Relaxed structures: P63/mmc CuAlO2(10-10) on R-3m Bi2GeTe4(0001)

3 cells of CuAlO2(10-10) on 6 of Bi2GeTe4(0001), with [1-210] along [1-210]; the film is strained by +4.2% and −2.6% in the plane and −0.4% along its normal. The learned potential PET-MAD placed the film on the substrate, for up to three pairs of terminations. DFT then relaxed up to 6 Å on each side of the interface, with the rest of the substrate held and the rest of the film rigid, and the same atoms of each slab alone.

The interface (48 Al, 24 Bi, 48 Cu, 12 Ge, 96 O and 48 Te atoms), relaxed in r2SCAN+rVV10:
276
Lattice="-8.6652 0 0 2.1663 -11.2564 0 0 0 60.48" pbc="T T F"
Te -4.33 -10.004 6.997
Te 0.003 -10.004 6.997
Te -6.496 -6.252 6.997
Te -2.163 -6.252 6.997
Te -4.33 -2.5 6.997
Te 0.003 -2.5 6.997
Bi -6.493 -11.255 8.74
Bi -2.161 -11.255 8.74
Bi -4.327 -7.503 8.74
Bi 0.006 -7.503 8.74
Bi -6.493 -3.751 8.74
Bi -2.161 -3.751 8.74
Te -6.497 -8.753 10.848
Te -2.164 -8.753 10.848
Te -4.331 -5.001 10.848
Te 0.002 -5.001 10.848
Te -6.497 -1.249 10.848
Te -2.164 -1.249 10.848
Ge -4.333 -10.006 12.485
Ge 0 -10.006 12.485
Ge -6.499 -6.254 12.485
Ge -2.166 -6.254 12.485
Ge -4.333 -2.501 12.485
Ge 0 -2.501 12.485
Te -4.333 -7.504 14.132
Te 0 -7.504 14.132
Te -6.499 -3.752 14.132
Te -2.166 -3.752 14.132
Te -4.333 0 14.132
Te 0 0 14.132
Bi -6.499 -8.755 16.225
Bi -2.166 -8.755 16.225
Bi -4.333 -5.003 16.225
Bi 0 -5.003 16.225
Bi -6.499 -1.251 16.225
Bi -2.166 -1.251 16.225
Te -4.333 -10.006 17.971
Te 0 -10.006 17.971
Te -6.499 -6.254 17.971
Te -2.166 -6.254 17.971
Te -4.333 -2.501 17.971
Te 0 -2.501 17.971
Te -4.333 -7.504 21.092
Te 0 -7.504 21.092
Te -6.499 -3.752 21.092
Te -2.166 -3.752 21.092
Te -4.333 0 21.092
Te 0 0 21.092
Bi -6.499 -8.755 22.838
Bi -2.166 -8.755 22.838
Bi -4.333 -5.003 22.838
Bi 0 -5.003 22.838
Bi -6.499 -1.251 22.838
Bi -2.166 -1.251 22.838
Te -4.333 -10.006 24.93
Te 0 -10.006 24.93
Te -6.499 -6.254 24.93
Te -2.166 -6.254 24.93
Te -4.333 -2.501 24.93
Te 0 -2.501 24.93
Ge -4.333 -7.504 26.578
Ge 0 -7.504 26.578
Ge -6.499 -3.752 26.578
Ge -2.166 -3.752 26.578
Ge -4.333 0 26.578
Ge 0 0 26.578
Te -6.511 -8.777 28.223
Te -2.156 -8.759 28.24
Te -6.503 -1.254 28.212
Te -2.164 -1.241 28.204
Te -4.325 -5.022 28.26
Te -0.008 -5.027 28.265
Bi -4.334 -9.982 30.34
Bi 0.002 -9.976 30.349
Bi -6.493 -6.269 30.32
Bi -4.32 -2.467 30.286
Bi -0.012 -2.475 30.288
Bi -2.169 -6.238 30.376
Te -6.49 -3.752 31.976
Te -6.478 -11.245 32.083
Te -2.188 -11.238 32.086
Te -4.346 -7.55 32.117
Te 0.017 -7.531 32.11
Te -2.174 -3.73 32.078
O -6.695 -5.629 34.745
O -3.806 -5.603 34.734
O -0.917 -5.618 34.733
Cu -6.567 -3.755 34.705
Cu -3.676 -3.752 34.657
Cu -0.789 -3.761 34.658
O -6.438 -1.879 34.743
O -3.549 -1.896 34.737
O -0.662 -1.906 34.742
Al -5.256 -6.377 35.534
Al -2.37 -6.364 35.539
Al 0.518 -6.388 35.533
Al -7.876 -1.129 35.534
Al -4.984 -1.123 35.532
Al -2.097 -1.144 35.542
O -3.853 -7.515 36.25
O -4.221 -11.232 36.259
O -1.33 -11.243 36.253
O 1.551 -11.247 36.252
Cu -4.037 -9.374 36.345
O -6.744 -7.531 36.262
O -0.971 -7.522 36.255
Cu -1.151 -9.382 36.352
Cu 1.735 -9.388 36.357
O -5.277 -5.604 37.205
O -2.389 -5.602 37.208
O 0.498 -5.607 37.202
Cu -5.127 -3.751 37.2
Cu -2.234 -3.753 37.222
Cu 0.659 -3.754 37.199
O -7.854 -1.9 37.206
O -4.966 -1.899 37.204
O -2.078 -1.904 37.212
Al -6.734 -6.594 37.962
Al -3.846 -6.591 37.965
Al -0.956 -6.593 37.964
Al -6.398 -0.909 37.963
Al -3.511 -0.911 37.965
Al -0.621 -0.913 37.966
O -5.665 -11.222 38.774
O -2.776 -11.222 38.774
O 0.112 -11.223 38.774
Cu -5.483 -9.38 38.777
Cu -2.595 -9.379 38.777
Cu 0.294 -9.381 38.777
O -5.3 -7.537 38.773
O -2.413 -7.537 38.773
O 0.475 -7.538 38.775
O -6.733 -5.615 39.597
O -3.845 -5.614 39.599
O -0.956 -5.615 39.598
Cu -6.566 -3.751 39.595
Cu -3.679 -3.751 39.597
Cu -0.788 -3.752 39.597
O -6.399 -1.888 39.599
O -3.511 -1.888 39.601
O -0.622 -1.889 39.601
Al -5.302 -6.565 40.412
Al -2.414 -6.565 40.412
Al 0.475 -6.565 40.412
Al -7.83 -0.937 40.414
Al -4.941 -0.937 40.414
Al -2.053 -0.937 40.414
O -4.206 -11.23 41.227
O -1.318 -11.23 41.227
O 1.571 -11.23 41.227
Cu -4.039 -9.379 41.23
Cu -1.151 -9.379 41.23
Cu 1.737 -9.379 41.23
O -6.759 -7.528 41.227
O -3.871 -7.528 41.227
O -0.983 -7.528 41.227
O -5.29 -5.601 42.041
O -2.402 -5.601 42.041
O 0.487 -5.601 42.041
Cu -5.123 -3.751 42.039
Cu -2.234 -3.751 42.039
Cu 0.654 -3.751 42.039
O -7.842 -1.9 42.044
O -4.953 -1.9 42.044
O -2.065 -1.9 42.044
Al -6.746 -6.565 42.856
Al -3.858 -6.565 42.856
Al -0.969 -6.565 42.856
Al -6.386 -0.937 42.858
Al -3.497 -0.937 42.858
Al -0.609 -0.937 42.858
O -5.65 -11.23 43.671
O -2.762 -11.23 43.671
O 0.127 -11.23 43.671
Cu -5.484 -9.379 43.674
Cu -2.595 -9.379 43.674
Cu 0.293 -9.379 43.674
O -5.315 -7.528 43.671
O -2.427 -7.528 43.671
O 0.462 -7.528 43.671
O -6.734 -5.601 44.485
O -3.846 -5.601 44.485
O -0.958 -5.601 44.485
Cu -6.567 -3.751 44.483
Cu -3.678 -3.751 44.483
Cu -0.79 -3.751 44.483
O -6.397 -1.9 44.488
O -3.509 -1.9 44.488
O -0.621 -1.9 44.488
Al -5.302 -6.565 45.299
Al -2.414 -6.565 45.299
Al 0.475 -6.565 45.299
Al -7.83 -0.937 45.302
Al -4.941 -0.937 45.302
Al -2.053 -0.937 45.302
O -4.206 -11.23 46.115
O -1.318 -11.23 46.115
O 1.571 -11.23 46.115
Cu -4.039 -9.379 46.118
Cu -1.151 -9.379 46.118
Cu 1.737 -9.379 46.118
O -6.759 -7.528 46.115
O -3.871 -7.528 46.115
O -0.983 -7.528 46.115
O -5.29 -5.601 46.929
O -2.402 -5.601 46.929
O 0.487 -5.601 46.929
Cu -5.123 -3.751 46.927
Cu -2.234 -3.751 46.927
Cu 0.654 -3.751 46.927
O -7.842 -1.9 46.932
O -4.953 -1.9 46.932
O -2.065 -1.9 46.932
Al -6.746 -6.565 47.743
Al -3.858 -6.565 47.743
Al -0.969 -6.565 47.743
Al -6.386 -0.937 47.746
Al -3.497 -0.937 47.746
Al -0.609 -0.937 47.746
O -5.647 -11.242 48.558
O -2.759 -11.242 48.558
O 0.13 -11.242 48.558
Cu -5.483 -9.379 48.565
Cu -2.595 -9.379 48.565
Cu 0.294 -9.379 48.565
O -5.319 -7.516 48.557
O -2.43 -7.516 48.557
O 0.458 -7.516 48.557
O -6.747 -5.593 49.384
O -3.859 -5.593 49.384
O -0.97 -5.593 49.384
Cu -6.566 -3.752 49.39
Cu -3.678 -3.752 49.39
Cu -0.789 -3.752 49.39
O -6.385 -1.911 49.384
O -3.497 -1.911 49.384
O -0.608 -1.911 49.384
Al -5.317 -6.539 50.197
Al -2.429 -6.539 50.197
Al 0.46 -6.539 50.197
Al -7.817 -0.964 50.197
Al -4.928 -0.964 50.197
Al -2.04 -0.964 50.197
Cu -4.04 -9.381 50.949
Cu -1.152 -9.381 50.949
Cu 1.736 -9.381 50.949
O -6.774 -7.53 50.948
O -3.886 -7.53 50.948
O -0.997 -7.53 50.948
O -4.193 -11.232 50.95
O -1.304 -11.232 50.95
O 1.584 -11.232 50.95
Cu -5.124 -3.754 51.81
Cu -2.235 -3.754 51.81
Cu 0.653 -3.754 51.81
O -5.305 -5.619 51.917
O -2.416 -5.619 51.917
O 0.472 -5.619 51.917
O -7.829 -1.889 51.915
O -4.941 -1.889 51.915
O -2.053 -1.889 51.915
Al -6.798 -6.783 52.634
Al -3.91 -6.783 52.634
Al -1.022 -6.783 52.634
Al -6.337 -0.726 52.635
Al -3.448 -0.726 52.635
Al -0.56 -0.726 52.635
O -5.606 -11.239 53.445
O -2.718 -11.239 53.445
O 0.171 -11.239 53.445
O -5.363 -7.528 53.441
O -2.475 -7.528 53.441
O 0.414 -7.528 53.441
Cu -5.484 -9.384 53.472
Cu -2.595 -9.384 53.472
Cu 0.293 -9.384 53.472

The strained slab of P63/mmc CuAlO2(10-10) alone (48 Al, 48 Cu and 96 O atoms), relaxed in r2SCAN+rVV10:
192
Lattice="-8.6652 0 0 2.1663 -11.2564 0 0 0 32" pbc="T T F"
O -6.688 -5.608 6.642
O -3.799 -5.608 6.642
O -0.911 -5.608 6.642
Cu -6.566 -3.752 6.638
Cu -3.678 -3.752 6.638
Cu -0.789 -3.752 6.638
O -6.445 -1.896 6.644
O -3.556 -1.896 6.644
O -0.668 -1.896 6.644
Al -5.251 -6.348 7.455
Al -2.363 -6.348 7.455
Al 0.525 -6.348 7.455
Al -7.881 -1.156 7.457
Al -4.992 -1.156 7.456
Al -2.104 -1.156 7.456
O -4.219 -11.243 8.17
O -1.331 -11.243 8.17
O 1.557 -11.243 8.17
O -6.746 -7.516 8.17
O -3.858 -7.516 8.17
O -0.97 -7.516 8.17
Cu -4.039 -9.38 8.289
Cu -1.15 -9.38 8.289
Cu 1.738 -9.38 8.289
O -5.276 -5.603 9.13
O -2.388 -5.603 9.13
O 0.501 -5.603 9.13
Cu -5.122 -3.751 9.134
Cu -2.233 -3.751 9.134
Cu 0.655 -3.751 9.134
O -7.856 -1.899 9.132
O -4.967 -1.9 9.132
O -2.079 -1.9 9.132
Al -6.733 -6.594 9.884
Al -3.844 -6.594 9.883
Al -0.956 -6.594 9.883
Al -6.399 -0.907 9.885
Al -3.511 -0.907 9.885
Al -0.622 -0.907 9.885
O -5.665 -11.219 10.695
O -2.776 -11.219 10.695
O 0.112 -11.219 10.695
Cu -5.482 -9.379 10.7
Cu -2.594 -9.378 10.7
Cu 0.294 -9.378 10.7
O -5.3 -7.538 10.695
O -2.412 -7.537 10.695
O 0.476 -7.537 10.695
O -6.732 -5.614 11.52
O -3.844 -5.614 11.519
O -0.955 -5.614 11.519
Cu -6.566 -3.749 11.516
Cu -3.677 -3.749 11.516
Cu -0.789 -3.749 11.516
O -6.399 -1.885 11.522
O -3.511 -1.885 11.522
O -0.622 -1.885 11.522
Al -5.301 -6.563 12.334
Al -2.413 -6.563 12.334
Al 0.475 -6.563 12.334
Al -7.829 -0.935 12.337
Al -4.941 -0.935 12.337
Al -2.053 -0.935 12.337
O -4.205 -11.228 13.149
O -1.317 -11.228 13.149
O 1.571 -11.228 13.149
O -6.759 -7.526 13.15
O -3.87 -7.526 13.15
O -0.982 -7.526 13.15
Cu -4.039 -9.377 13.153
Cu -1.15 -9.377 13.153
Cu 1.738 -9.377 13.153
O -5.289 -5.599 13.964
O -2.401 -5.599 13.964
O 0.487 -5.599 13.964
Cu -5.122 -3.749 13.962
Cu -2.234 -3.749 13.962
Cu 0.655 -3.749 13.962
O -7.841 -1.898 13.966
O -4.953 -1.898 13.966
O -2.064 -1.898 13.966
Al -6.746 -6.563 14.778
Al -3.857 -6.563 14.778
Al -0.969 -6.563 14.778
Al -6.385 -0.935 14.78
Al -3.497 -0.935 14.78
Al -0.608 -0.935 14.78
O -5.65 -11.228 15.593
O -2.761 -11.228 15.593
O 0.127 -11.228 15.593
Cu -5.483 -9.377 15.597
Cu -2.595 -9.377 15.597
Cu 0.294 -9.377 15.597
O -5.315 -7.526 15.594
O -2.426 -7.526 15.594
O 0.462 -7.526 15.594
O -6.734 -5.599 16.408
O -3.845 -5.599 16.408
O -0.957 -5.599 16.408
Cu -6.566 -3.749 16.406
Cu -3.678 -3.749 16.406
Cu -0.79 -3.749 16.406
O -6.397 -1.898 16.41
O -3.509 -1.898 16.41
O -0.62 -1.898 16.41
Al -5.301 -6.563 17.222
Al -2.413 -6.563 17.222
Al 0.475 -6.563 17.222
Al -7.829 -0.935 17.224
Al -4.941 -0.935 17.224
Al -2.053 -0.935 17.224
O -4.205 -11.228 18.037
O -1.317 -11.228 18.037
O 1.571 -11.228 18.037
Cu -4.039 -9.377 18.041
Cu -1.15 -9.377 18.041
Cu 1.738 -9.377 18.041
O -6.759 -7.526 18.037
O -3.87 -7.526 18.037
O -0.982 -7.526 18.037
Cu -5.122 -3.749 18.849
Cu -2.234 -3.749 18.849
Cu 0.655 -3.749 18.849
O -5.289 -5.599 18.852
O -2.401 -5.599 18.852
O 0.487 -5.599 18.852
O -7.841 -1.898 18.854
O -4.953 -1.898 18.854
O -2.064 -1.898 18.854
Al -6.746 -6.563 19.666
Al -3.857 -6.563 19.666
Al -0.969 -6.563 19.666
Al -6.385 -0.935 19.668
Al -3.497 -0.935 19.668
Al -0.608 -0.935 19.668
O -5.647 -11.24 20.48
O -2.758 -11.24 20.48
O 0.13 -11.24 20.48
Cu -5.483 -9.377 20.487
Cu -2.594 -9.377 20.487
Cu 0.294 -9.377 20.487
O -5.318 -7.514 20.48
O -2.43 -7.514 20.48
O 0.459 -7.514 20.48
O -6.747 -5.591 21.306
O -3.858 -5.591 21.306
O -0.97 -5.591 21.306
Cu -6.566 -3.75 21.312
Cu -3.677 -3.75 21.312
Cu -0.789 -3.75 21.312
O -6.385 -1.909 21.307
O -3.496 -1.909 21.307
O -0.608 -1.909 21.307
Al -5.316 -6.537 22.119
Al -2.428 -6.537 22.119
Al 0.46 -6.537 22.119
Al -7.816 -0.961 22.12
Al -4.928 -0.961 22.12
Al -2.039 -0.961 22.12
O -4.192 -11.23 22.873
O -1.304 -11.23 22.873
O 1.585 -11.23 22.873
Cu -4.04 -9.379 22.872
Cu -1.151 -9.379 22.872
Cu 1.737 -9.379 22.872
O -6.774 -7.528 22.871
O -3.885 -7.528 22.871
O -0.997 -7.528 22.871
Cu -5.123 -3.752 23.732
Cu -2.235 -3.752 23.732
Cu 0.654 -3.752 23.732
O -5.304 -5.617 23.839
O -2.416 -5.617 23.839
O 0.473 -5.617 23.839
O -7.829 -1.887 23.838
O -4.94 -1.887 23.838
O -2.052 -1.887 23.838
Al -6.798 -6.781 24.557
Al -3.909 -6.781 24.557
Al -1.021 -6.781 24.557
Al -6.336 -0.724 24.557
Al -3.448 -0.724 24.557
Al -0.559 -0.724 24.557
O -5.606 -11.237 25.367
O -2.717 -11.237 25.367
O 0.171 -11.237 25.367
Cu -5.483 -9.382 25.394
Cu -2.595 -9.382 25.394
Cu 0.294 -9.382 25.394
O -5.362 -7.526 25.364
O -2.474 -7.526 25.364
O 0.414 -7.526 25.364
